Relaxed structures: P-31m Ta2N(11-2-1) on F-43m GaSb(110)

2 cells of Ta2N(11-2-1) on 4 of GaSb(110), with [1-21-3] along [1-1-2]; the film is strained by +4.3% and −0.9% in the plane and −0.9% along its normal. The learned potential PET-MAD placed the film on the substrate, for up to three pairs of terminations. DFT then relaxed up to 6 Å on each side of the interface, with the rest of the substrate held and the rest of the film rigid, and the same atoms of each slab alone.

The interface (44 Ga, 30 N, 44 Sb and 60 Ta atoms), relaxed in r2SCAN+rVV10:
178
Lattice="4.3202 6.1097 0 -12.9606 6.1097 0 0 0 48" pbc="T T F"
Sb -2.166 1.736 6.88
Sb -10.806 7.846 6.88
Sb -6.486 7.846 6.88
Sb -2.165 7.846 6.88
Ga -0.007 0.458 7.66
Ga -8.648 6.568 7.66
Ga -4.328 6.568 7.66
Ga -0.007 6.568 7.66
Ga -2.155 3.026 9.218
Ga -10.796 9.136 9.218
Ga -6.476 9.136 9.218
Ga -2.155 9.136 9.218
Sb -8.637 4.568 9.346
Sb -4.317 4.568 9.346
Sb 0.003 4.568 9.346
Sb -8.637 10.677 9.346
Ga 0.003 0.015 11.489
Sb -2.157 1.552 11.453
Ga -8.637 6.124 11.489
Ga -4.317 6.124 11.489
Ga 0.003 6.124 11.489
Sb -10.797 7.662 11.453
Sb -6.477 7.662 11.453
Sb -2.157 7.662 11.453
Ga -6.48 3.055 13.634
Ga -2.16 3.055 13.634
Ga 2.16 3.055 13.634
Sb -8.64 4.582 13.634
Sb -4.32 4.582 13.634
Sb 0 4.582 13.634
Ga -6.48 9.165 13.634
Sb -8.64 10.692 13.634
Ga 0 0 15.794
Sb -2.16 1.527 15.794
Ga -8.64 6.11 15.794
Ga -4.32 6.11 15.794
Ga 0 6.11 15.794
Sb -10.8 7.637 15.794
Sb -6.48 7.637 15.794
Sb -2.16 7.637 15.794
Ga -6.48 3.055 17.955
Ga -2.16 3.055 17.955
Ga 2.16 3.055 17.955
Sb -8.64 4.582 17.955
Sb -4.32 4.582 17.955
Sb 0 4.582 17.955
Ga -6.48 9.165 17.955
Sb -8.64 10.692 17.955
Ga 0 0 20.115
Sb -2.16 1.527 20.115
Ga -8.64 6.11 20.115
Ga -4.32 6.11 20.115
Ga 0 6.11 20.115
Sb -10.8 7.637 20.115
Sb -6.48 7.637 20.115
Sb -2.16 7.637 20.115
Ga -6.48 3.055 22.275
Ga -2.16 3.055 22.275
Ga 2.16 3.055 22.275
Sb -8.64 4.582 22.275
Sb -4.32 4.582 22.275
Sb 0 4.582 22.275
Ga -6.48 9.165 22.275
Sb -8.64 10.692 22.275
Ga -0.016 0.086 24.346
Sb -2.164 7.578 24.341
Sb -2.183 1.546 24.411
Ga -0.003 6.117 24.414
Sb -6.434 7.578 24.421
Ga -4.293 6.026 24.481
Ga -8.624 6.081 24.499
Sb -10.793 7.632 24.456
Ga -6.412 3.069 26.379
Sb -8.673 10.672 26.369
Ga -2.012 3.128 26.503
Ga 2.081 3.138 26.536
Ga -6.527 9.141 26.546
Sb -8.598 4.53 26.711
Sb -4.269 4.599 26.714
Sb 0.01 4.806 26.682
Sb -2.14 7.909 28.74
Sb -7.631 7.958 28.689
Sb -1.304 1.665 28.767
Ga -1.567 5.256 28.942
Ga -8.67 11.336 28.871
Ga -7.37 5.145 28.989
Sb -10.875 8.727 29.166
Ga -4.385 5.59 29.291
Ta -5.703 3.618 30.818
Ta -0.021 3.717 30.839
Ta -12.115 6.796 30.801
Ta -6.354 6.769 30.876
Ta -7.112 9.874 30.862
N -3.917 2.522 31.007
N -10.367 5.587 30.979
N 1.072 5.584 30.998
Ta -0.647 6.79 31.028
N -5.348 8.716 30.991
Ta -2.845 4.342 31.187
Ta 2.866 4.476 31.207
Ta -9.273 7.422 31.176
Ta -3.586 7.539 31.191
Ta -2.151 1.339 31.323
Ta -8.601 4.431 31.379
N -0.255 1.917 32.106
N -6.682 4.996 32.115
Ta 1.614 2.445 33.107
Ta -4.844 5.518 33.11
Ta -4.129 2.458 33.186
Ta -10.604 5.526 33.161
Ta 0.905 5.502 33.192
Ta -5.567 8.595 33.161
N -3.012 4.4 33.301
N 2.735 4.366 33.285
N -3.742 7.44 33.299
N -9.49 7.463 33.276
Ta -1.178 3.281 33.478
Ta -1.929 6.32 33.538
Ta 3.868 6.3 33.475
Ta -7.646 6.35 33.485
Ta -8.402 9.374 33.5
Ta -2.603 9.363 33.472
N -0.077 6.846 34.494
N -6.561 9.916 34.474
Ta -2.536 1.269 35.449
Ta -9.021 4.33 35.437
Ta -3.269 4.319 35.44
Ta 2.487 4.312 35.441
Ta -9.749 7.378 35.426
Ta -4.004 7.383 35.444
N -1.449 3.214 35.594
N 3.595 6.239 35.597
N -7.934 6.274 35.595
N -2.888 9.298 35.598
Ta 0.369 2.075 35.81
Ta -6.111 5.129 35.81
Ta -0.338 5.139 35.802
Ta -6.819 8.194 35.802
Ta -1.07 8.173 35.806
Ta -7.551 11.228 35.806
N -4.262 5.652 36.765
N -10.742 8.706 36.765
Ta -1.68 3.126 37.749
Ta -8.16 6.181 37.749
Ta -2.435 6.175 37.739
Ta -8.916 9.23 37.739
Ta 3.371 6.203 37.759
Ta -3.109 9.258 37.759
N -0.606 5.067 37.949
N -7.086 8.122 37.949
N -1.327 8.112 37.952
N -7.807 11.167 37.952
Ta 1.192 3.921 38.084
Ta -4.576 3.969 38.094
Ta -11.057 7.024 38.094
Ta -5.289 6.976 38.084
Ta 0.505 7.013 38.169
Ta -5.975 10.068 38.169
N -1.921 1.457 39.091
N -8.401 4.512 39.091
Ta 0.005 1.989 39.921
Ta -6.475 5.044 39.921
Ta -0.786 4.987 40.07
Ta -7.266 8.041 40.07
Ta -1.495 8.083 40.097
Ta -7.976 11.138 40.097
Ta -2.926 2.913 40.222
Ta 2.154 5.753 40.185
Ta -9.406 5.968 40.222
Ta -4.327 8.808 40.185
N 1.056 3.896 40.36
N -4.713 3.951 40.4
Ta -3.567 5.872 40.355
N -11.194 7.006 40.4
N -5.424 6.951 40.36
Ta -10.047 8.927 40.355
N -1.795 6.379 41.131
N -8.275 9.434 41.131

The strained slab of P-31m Ta2N(11-2-1) alone (30 N and 60 Ta atoms), relaxed in r2SCAN+rVV10:
90
Lattice="4.3202 6.1097 0 -12.9606 6.1097 0 0 0 24" pbc="T T F"
N -3.899 2.51 6.827
N -10.379 5.565 6.827
N 1.14 5.579 6.864
N -5.34 8.634 6.864
Ta -5.698 3.528 6.991
Ta 0.02 3.762 7.018
Ta -12.178 6.583 6.991
Ta -0.722 6.699 7.025
Ta -6.461 6.817 7.018
Ta -7.203 9.754 7.025
Ta -2.782 4.406 7.217
Ta 2.989 4.547 7.228
Ta -9.262 7.461 7.217
Ta -3.491 7.602 7.228
Ta -2.15 1.394 7.285
Ta -8.63 4.449 7.285
N -0.248 1.922 8.107
N -6.728 4.976 8.107
Ta 1.627 2.47 9.097
Ta -4.853 5.525 9.097
Ta -4.079 2.461 9.156
Ta -10.559 5.516 9.156
Ta 0.958 5.567 9.163
Ta -5.522 8.621 9.163
N -2.995 4.429 9.296
N 2.766 4.38 9.293
N -3.714 7.435 9.293
N -9.476 7.484 9.296
Ta -0.471 0.234 9.506
Ta -6.951 3.289 9.506
Ta -1.186 3.288 9.502
Ta -7.666 6.343 9.502
Ta -1.894 6.337 9.538
Ta -8.374 9.392 9.538
N -0.05 6.87 10.495
N -6.53 9.925 10.495
Ta -3.286 4.335 11.424
Ta 2.469 4.329 11.437
Ta -9.766 7.39 11.424
Ta -4.011 7.384 11.437
Ta -2.53 1.296 11.452
Ta -9.011 4.351 11.453
N -1.448 3.24 11.613
N 3.603 6.25 11.622
N -7.928 6.295 11.613
N -2.877 9.305 11.622
Ta 0.378 2.096 11.813
Ta -6.102 5.151 11.813
Ta -0.33 5.16 11.805
Ta -6.81 8.215 11.805
Ta -1.062 8.194 11.809
Ta -7.542 11.249 11.809
N -4.253 5.673 12.768
N -10.734 8.728 12.768
Ta -2.427 6.196 13.742
Ta -8.907 9.251 13.742
Ta -1.671 3.147 13.752
Ta -8.152 6.202 13.752
Ta 3.38 6.225 13.762
Ta -3.1 9.28 13.762
N -0.597 5.089 13.952
N -7.078 8.144 13.952
N -1.319 8.134 13.955
N -7.799 11.188 13.955
Ta 1.2 3.942 14.087
Ta -4.568 3.99 14.098
Ta -11.048 7.045 14.098
Ta -5.28 6.997 14.087
Ta 0.514 7.035 14.172
Ta -5.967 10.09 14.172
N -1.912 1.479 15.094
N -8.392 4.534 15.094
Ta 0.014 2.011 15.925
Ta -6.467 5.065 15.925
Ta -0.777 5.008 16.073
Ta -7.258 8.063 16.073
Ta -1.487 8.105 16.1
Ta -7.967 11.16 16.1
Ta -2.917 2.934 16.225
Ta 2.162 5.774 16.188
Ta -9.398 5.989 16.225
Ta -4.318 8.829 16.188
N 1.064 3.917 16.363
N -4.705 3.973 16.403
Ta -3.559 5.893 16.358
N -11.185 7.027 16.403
N -5.416 6.972 16.363
Ta -10.039 8.948 16.358
N -1.786 6.401 17.134
N -8.267 9.455 17.134

The interface (44 Ga, 30 N, 44 Sb and 60 Ta atoms), relaxed in r2SCAN+rVV10:
178
Lattice="4.3202 6.1097 0 -12.9606 6.1097 0 0 0 48" pbc="T T F"
Sb -2.166 1.736 7.209
Sb -10.806 7.846 7.209
Sb -6.486 7.846 7.209
Sb -2.165 7.846 7.209
Ga -0.007 0.458 7.988
Ga -8.648 6.568 7.988
Ga -4.328 6.568 7.988
Ga -0.007 6.568 7.988
Ga -2.155 3.026 9.546
Ga -10.796 9.136 9.546
Ga -6.476 9.136 9.546
Ga -2.155 9.136 9.546
Sb -8.637 4.568 9.674
Sb -4.317 4.568 9.674
Sb 0.003 4.568 9.674
Sb -8.637 10.677 9.674
Ga 0.003 0.015 11.817
Sb -2.157 1.552 11.781
Ga -8.637 6.124 11.817
Ga -4.317 6.124 11.817
Ga 0.003 6.124 11.817
Sb -10.797 7.662 11.781
Sb -6.477 7.662 11.781
Sb -2.157 7.662 11.781
Ga -6.48 3.055 13.963
Ga -2.16 3.055 13.963
Ga 2.16 3.055 13.963
Sb -8.64 4.582 13.963
Sb -4.32 4.582 13.963
Sb 0 4.582 13.963
Ga -6.48 9.165 13.963
Sb -8.64 10.692 13.963
Ga 0 0 16.123
Sb -2.16 1.527 16.123
Ga -8.64 6.11 16.123
Ga -4.32 6.11 16.123
Ga 0 6.11 16.123
Sb -10.8 7.637 16.123
Sb -6.48 7.637 16.123
Sb -2.16 7.637 16.123
Ga -6.48 3.055 18.283
Ga -2.16 3.055 18.283
Ga 2.16 3.055 18.283
Sb -8.64 4.582 18.283
Sb -4.32 4.582 18.283
Sb 0 4.582 18.283
Ga -6.48 9.165 18.283
Sb -8.64 10.692 18.283
Ga 0 0 20.443
Sb -2.16 1.527 20.443
Ga -8.64 6.11 20.443
Ga -4.32 6.11 20.443
Ga 0 6.11 20.443
Sb -10.8 7.637 20.443
Sb -6.48 7.637 20.443
Sb -2.16 7.637 20.443
Ga -6.48 3.055 22.603
Ga -2.16 3.055 22.603
Ga 2.16 3.055 22.603
Sb -8.64 4.582 22.603
Sb -4.32 4.582 22.603
Sb 0 4.582 22.603
Ga -6.48 9.165 22.603
Sb -8.64 10.692 22.603
Ga -4.261 6.139 24.717
Sb -10.817 7.654 24.741
Sb -6.435 7.652 24.745
Sb -2.11 7.656 24.749
Ga -0.005 0.004 24.775
Sb -2.209 1.449 24.761
Ga -0.041 6.016 24.818
Ga -8.62 6.165 24.767
Ga -6.456 3.303 26.7
Ga -6.431 9.327 26.771
Ga 2.076 3.023 26.925
Sb -4.208 4.667 26.893
Sb -8.721 10.676 26.938
Ga -2.261 2.874 26.971
Sb -0.15 4.453 27.001
Sb -8.62 4.759 27.026
Ga -4.171 6.601 28.72
Sb -10.512 7.197 28.673
Sb -6.567 7.912 29.011
Sb -1.899 8.066 28.998
Ga -0.356 5.889 29.19
Sb -2.43 1.49 29.37
Ga -7.865 11.172 29.369
Ga -8.571 4.826 29.735
N -0.104 2.489 30.481
N -6.715 5.304 30.497
Ta 1.723 2.883 31.184
Ta -4.865 5.896 31.257
Ta -10.493 6.164 31.259
Ta -5.419 9.002 31.305
Ta -4.018 2.986 31.379
N -2.989 4.839 31.363
N 2.83 4.801 31.369
Ta 1.067 5.816 31.423
Ta -6.874 3.59 31.549
N -3.751 7.806 31.507
N -9.356 7.994 31.493
Ta -0.417 0.757 31.552
Ta -1.1 3.796 31.572
Ta -7.62 6.793 31.58
Ta -1.953 6.718 31.68
Ta -8.368 9.864 31.755
N -0.022 7.291 32.504
N -6.435 10.415 32.488
Ta -2.441 1.737 33.514
Ta -8.918 4.799 33.513
Ta -3.153 4.789 33.571
Ta 2.656 4.771 33.582
Ta -3.901 7.81 33.604
Ta -9.64 7.861 33.582
N -0.598 0.634 33.702
N -7.102 3.659 33.7
N -1.332 3.662 33.695
N -7.807 6.722 33.7
Ta -5.296 2.52 33.898
Ta 0.496 2.546 33.879
Ta -11.728 5.618 33.897
Ta -5.997 5.575 33.894
Ta -0.261 5.617 33.911
Ta -6.697 8.644 33.904
N -4.162 6.116 34.905
N -10.643 9.193 34.899
Ta -0.867 0.547 35.847
Ta -7.347 3.602 35.847
Ta -2.311 6.648 35.845
Ta -8.792 9.703 35.845
Ta -1.606 3.584 35.852
Ta -8.086 6.639 35.852
N -0.491 5.526 36.033
N -6.971 8.581 36.033
N -1.218 8.594 36.03
N -7.698 11.649 36.03
Ta -4.43 4.43 36.21
Ta 1.319 4.409 36.214
Ta -10.91 7.485 36.21
Ta -5.162 7.464 36.214
Ta 0.598 7.475 36.218
Ta -5.882 10.53 36.218
N -1.87 1.887 37.171
N -8.351 4.942 37.171
Ta -0.039 2.418 38.149
Ta -6.519 5.473 38.149
Ta -1.455 8.51 38.148
Ta -7.936 11.565 38.148
Ta -0.726 5.505 38.152
Ta -7.206 8.56 38.152
N 1.074 4.343 38.366
N -4.69 4.366 38.365
N -11.17 7.421 38.365
N -5.407 7.398 38.366
Ta -2.886 3.214 38.489
Ta -9.367 6.269 38.489
Ta 2.16 6.307 38.502
Ta -4.32 9.362 38.502
Ta -3.564 6.299 38.558
Ta -10.045 9.354 38.558
N -1.696 6.854 39.507
N -8.176 9.909 39.507
Ta 0.241 7.385 40.337
Ta -6.239 10.44 40.337
Ta -4.898 4.209 40.42
Ta 0.867 4.382 40.434
Ta -11.379 7.264 40.42
Ta -5.613 7.437 40.434
Ta -1.205 2.085 40.643
Ta -7.686 5.14 40.643
Ta -1.907 5.065 40.668
Ta -8.388 8.12 40.668
Ta -2.655 8.29 40.713
Ta -9.136 11.345 40.713
N -3.013 3.214 40.75
N -9.493 6.269 40.75
N 2.036 6.285 40.788
N -4.444 9.339 40.788

The strained slab of P-31m Ta2N(11-2-1) alone (30 N and 60 Ta atoms), relaxed in r2SCAN+rVV10:
90
Lattice="4.3202 6.1097 0 -12.9606 6.1097 0 0 0 24" pbc="T T F"
N -0.097 2.402 6.832
N -6.577 5.457 6.832
N 2.838 4.845 7.601
N -2.922 4.885 7.636
N -9.402 7.94 7.636
N -3.643 7.9 7.601
Ta 1.675 2.897 7.67
Ta -4.806 5.952 7.67
Ta -4.056 3.053 7.844
Ta 1.026 5.835 7.805
Ta -10.537 6.108 7.844
Ta -5.454 8.89 7.805
Ta -0.387 0.716 7.89
Ta -6.868 3.771 7.89
Ta -1.095 3.775 7.906
Ta -7.575 6.83 7.906
Ta -1.907 6.793 8.036
Ta -8.388 9.848 8.036
N -0.012 7.313 8.892
N -6.492 10.368 8.892
Ta -2.44 1.746 9.856
Ta -8.92 4.801 9.856
Ta 2.663 4.794 9.911
Ta -3.102 4.858 9.922
Ta -3.817 7.849 9.911
Ta -9.582 7.912 9.922
N -0.593 0.657 10.037
N -7.073 3.712 10.037
N -1.305 3.674 10.035
N -7.785 6.729 10.035
Ta -5.29 2.562 10.249
Ta 0.516 2.566 10.246
Ta -11.77 5.617 10.249
Ta -5.964 5.621 10.246
Ta -0.246 5.622 10.255
Ta -6.726 8.677 10.255
N -4.142 6.155 11.243
N -10.622 9.21 11.243
Ta -0.86 0.569 12.191
Ta -7.34 3.624 12.191
Ta -1.6 3.606 12.195
Ta -8.08 6.661 12.195
Ta -2.305 6.67 12.189
Ta -8.785 9.724 12.189
N -0.484 5.547 12.376
N -6.964 8.602 12.376
N -1.211 8.615 12.374
N -7.692 11.67 12.374
Ta 1.325 4.431 12.558
Ta -4.423 4.452 12.553
Ta -10.903 7.506 12.553
Ta -5.155 7.485 12.558
Ta 0.605 7.497 12.562
Ta -5.876 10.552 12.562
N -1.864 1.908 13.514
N -8.344 4.963 13.514
Ta -0.033 2.44 14.492
Ta -6.513 5.495 14.492
Ta -0.719 5.527 14.496
Ta -1.449 8.532 14.492
Ta -7.2 8.582 14.496
Ta -7.929 11.587 14.492
N -4.684 4.388 14.709
N 1.08 4.365 14.709
N -11.164 7.442 14.709
N -5.4 7.42 14.709
Ta -2.88 3.236 14.833
Ta -9.36 6.291 14.833
Ta 2.167 6.329 14.846
Ta -4.314 9.384 14.846
Ta -3.558 6.321 14.901
Ta -10.038 9.376 14.901
N -1.689 6.876 15.85
N -8.169 9.931 15.85
Ta 0.247 7.406 16.681
Ta -6.233 10.461 16.681
Ta -4.892 4.231 16.763
Ta 0.874 4.404 16.777
Ta -11.372 7.285 16.763
Ta -5.606 7.459 16.777
Ta -1.199 2.107 16.986
Ta -1.901 5.087 17.011
Ta -7.679 5.161 16.986
Ta -8.381 8.142 17.011
N -3.006 3.236 17.094
N -9.486 6.29 17.094
N 2.043 6.306 17.131
Ta -2.649 8.312 17.056
N -4.438 9.361 17.131
Ta -9.129 11.367 17.056
